Relaxed structures: Hf5Sb3

One point defect at a time was put into Hf5Sb3: Sb vacancy (10-fold site); Hf vacancy (4-fold site); Hf vacancy (11-fold site). The perfect cell has 32 atoms. Its lattice was held, and the atoms relaxed.

Hf5Sb3 (Fmmm), relaxed in r2SCAN:
{"group": "Fmmm", "cell": {"a": 10.296, "b": 10.296, "c": 13.085}, "sites": [["Hf", "8e", 0.25, 0.25, 0], ["Hf", "16m", 0, 0.1522, 0.3404], ["Hf", "16n", 0.1524, 0, 0.1594], ["Sb", "8f", 0.25, 0.25, 0.25], ["Sb", "8g", 0.1486, 0, 0.5], ["Sb", "8h", 0, 0.1488, 0]]}

Hf5Sb3 (Fmmm), relaxed in PBEsol:
{"group": "Fmmm", "cell": {"a": 10.229, "b": 10.229, "c": 12.94}, "sites": [["Hf", "8e", 0.25, 0.25, 0], ["Hf", "16m", 0, 0.1521, 0.3404], ["Hf", "16n", 0.1524, 0, 0.1593], ["Sb", "8f", 0.25, 0.25, 0.25], ["Sb", "8g", 0.1481, 0, 0.5], ["Sb", "8h", 0, 0.1483, 0]]}

A neutral Sb vacancy (10-fold site) in Hf5Sb3 (Fmmm), 32-atom cell, relaxed in r2SCAN:
{"group": "C222", "cell": {"a": 10.296, "b": 13.085, "c": 10.296}, "sites": [["Hf", "4g", 0, 0.264, 0], ["Hf", "4h", 0, 0.249, 0.5], ["Hf", "8l", 0.0938, 0.0902, 0.243], ["Hf", "8l", 0.1026, 0.4106, 0.2515], ["Hf", "8l", 0.2377, 0.0887, 0.9026], ["Hf", "8l", 0.2484, 0.0909, 0.5993], ["Sb", "2b", 0, 0.5, 0], ["Sb", "2c", 0, 0.5, 0.5], ["Sb", "2d", 0, 0, 0.5], ["Sb", "4k", 0.25, 0.25, 0.0984], ["Sb", "4k", 0.25, 0.25, 0.3973], ["Sb", "8l", 0.1007, 0.2546, 0.751]]}

A neutral Sb vacancy (10-fold site) in Hf5Sb3 (Fmmm), 32-atom cell, relaxed in PBEsol:
{"group": "C222", "cell": {"a": 10.229, "b": 12.94, "c": 10.229}, "sites": [["Hf", "4g", 0, 0.2613, 0], ["Hf", "4h", 0, 0.2495, 0.5], ["Hf", "8l", 0.0943, 0.0902, 0.2435], ["Hf", "8l", 0.1026, 0.4108, 0.2513], ["Hf", "8l", 0.2384, 0.0885, 0.9022], ["Hf", "8l", 0.2485, 0.0907, 0.5995], ["Sb", "2b", 0, 0.5, 0], ["Sb", "2c", 0, 0.5, 0.5], ["Sb", "2d", 0, 0, 0.5], ["Sb", "4k", 0.25, 0.25, 0.0991], ["Sb", "4k", 0.25, 0.25, 0.3968], ["Sb", "8l", 0.1014, 0.2544, 0.7509]]}

A neutral Hf vacancy (4-fold site) in Hf5Sb3 (Fmmm), 32-atom cell, relaxed in r2SCAN:
{"group": "C2/m", "cell": {"a": 10.296, "b": 13.085, "c": 10.296, "beta": 90.0}, "sites": [["Hf", "2b", 0, 0.5, 0], ["Hf", "2c", 0, 0, 0.5], ["Hf", "2d", 0, 0.5, 0.5], ["Hf", "8j", 0.0979, 0.1627, 0.253], ["Hf", "8j", 0.0989, 0.3453, 0.7527], ["Hf", "8j", 0.2455, 0.1572, 0.5986], ["Hf", "8j", 0.2482, 0.3399, 0.0971], ["Sb", "4g", 0, 0.2561, 0], ["Sb", "4h", 0, 0.2542, 0.5], ["Sb", "4i", 0.0918, 0, 0.764], ["Sb", "4i", 0.1059, 0.5, 0.2499], ["Sb", "4i", 0.234, 0, 0.094], ["Sb", "4i", 0.2489, 0, 0.3966]]}

A neutral Hf vacancy (4-fold site) in Hf5Sb3 (Fmmm), 32-atom cell, relaxed in PBEsol:
{"group": "C2/m", "cell": {"a": 10.229, "b": 12.94, "c": 10.229, "beta": 90.0}, "sites": [["Hf", "2b", 0, 0.5, 0], ["Hf", "2c", 0, 0, 0.5], ["Hf", "2d", 0, 0.5, 0.5], ["Hf", "8j", 0.0985, 0.1634, 0.2533], ["Hf", "8j", 0.0987, 0.346, 0.7534], ["Hf", "8j", 0.2448, 0.1569, 0.5986], ["Hf", "8j", 0.2479, 0.3393, 0.0976], ["Sb", "4g", 0, 0.2555, 0], ["Sb", "4h", 0, 0.255, 0.5], ["Sb", "4i", 0.0908, 0, 0.766], ["Sb", "4i", 0.1074, 0.5, 0.2499], ["Sb", "4i", 0.2322, 0, 0.0935], ["Sb", "4i", 0.2489, 0, 0.3956]]}

A neutral Hf vacancy (11-fold site) in Hf5Sb3 (Fmmm), 32-atom cell, relaxed in r2SCAN:
31
Lattice="-3.6402 3.6402 -6.5424 3.6402 -3.6402 -6.5424 -7.2803 -7.2803 0" pbc="T T T"
Hf -4.72 -6.198 -10.993
Hf -2.457 -1.11 -11.035
Sb -3.672 -3.644 -9.825
Sb 0.011 -0.017 -9.804
Hf -4.725 -1.085 -8.746
Hf -4.731 -8.371 -8.606
Hf -2.476 -6.116 -8.563
Hf -6.185 -4.825 -8.587
Hf -1.095 -2.573 -8.629
Hf -2.53 1.11 -8.645
Hf -3.648 -3.621 -6.601
Sb -6.191 -2.551 -6.613
Sb -2.569 -1.073 -6.593
Hf 0.002 -0.001 -6.553
Sb -4.713 1.072 -6.593
Sb -2.556 -8.337 -6.48
Sb -4.697 -6.196 -6.48
Sb -8.37 -4.73 -6.529
Sb 1.073 -2.567 -6.544
Sb -1.134 -4.774 -6.351
Hf -6.198 -4.72 -4.451
Hf -1.11 -2.457 -4.493
Hf -4.752 -1.112 -4.467
Hf -2.543 1.098 -4.451
Hf -4.726 -8.366 -4.443
Sb -3.644 -3.672 -3.282
Sb -0.017 0.011 -3.261
Hf -2.573 -1.095 -2.087
Hf -4.825 -6.185 -2.045
Hf -3.621 -3.648 -0.058
Hf -0.001 0.002 -0.01

A neutral Hf vacancy (11-fold site) in Hf5Sb3 (Fmmm), 32-atom cell, relaxed in PBEsol:
31
Lattice="-3.6164 3.6164 -6.4698 3.6164 -3.6164 -6.4698 -7.2327 -7.2327 0" pbc="T T T"
Hf -4.688 -6.16 -10.871
Hf -2.444 -1.099 -10.91
Sb -3.652 -3.618 -9.733
Sb 0.012 -0.021 -9.69
Hf -4.692 -1.076 -8.647
Hf -4.695 -8.312 -8.505
Hf -2.459 -6.076 -8.472
Hf -6.142 -4.791 -8.496
Hf -1.094 -2.563 -8.532
Hf -2.508 1.109 -8.55
Hf -3.616 -10.84 -6.475
Hf -7.224 -7.233 -6.475
Sb -8.312 -4.696 -6.457
Hf -3.625 -3.592 -6.541
Sb 1.056 -2.56 -6.475
Sb -6.156 -2.54 -6.542
Sb -2.551 -1.057 -6.518
Sb -4.674 1.065 -6.518
Sb -2.539 -8.27 -6.399
Sb -4.654 -6.155 -6.399
Sb -1.139 -4.756 -6.254
Hf -4.704 -8.321 -4.395
Hf -6.16 -4.688 -4.401
Hf -1.099 -2.444 -4.44
Hf -4.72 -1.104 -4.423
Hf -2.528 1.088 -4.397
Sb -3.618 -3.652 -3.263
Sb -0.021 0.012 -3.22
Hf -2.563 -1.094 -2.063
Hf -4.791 -6.142 -2.026
Hf -3.592 -3.625 -0.071
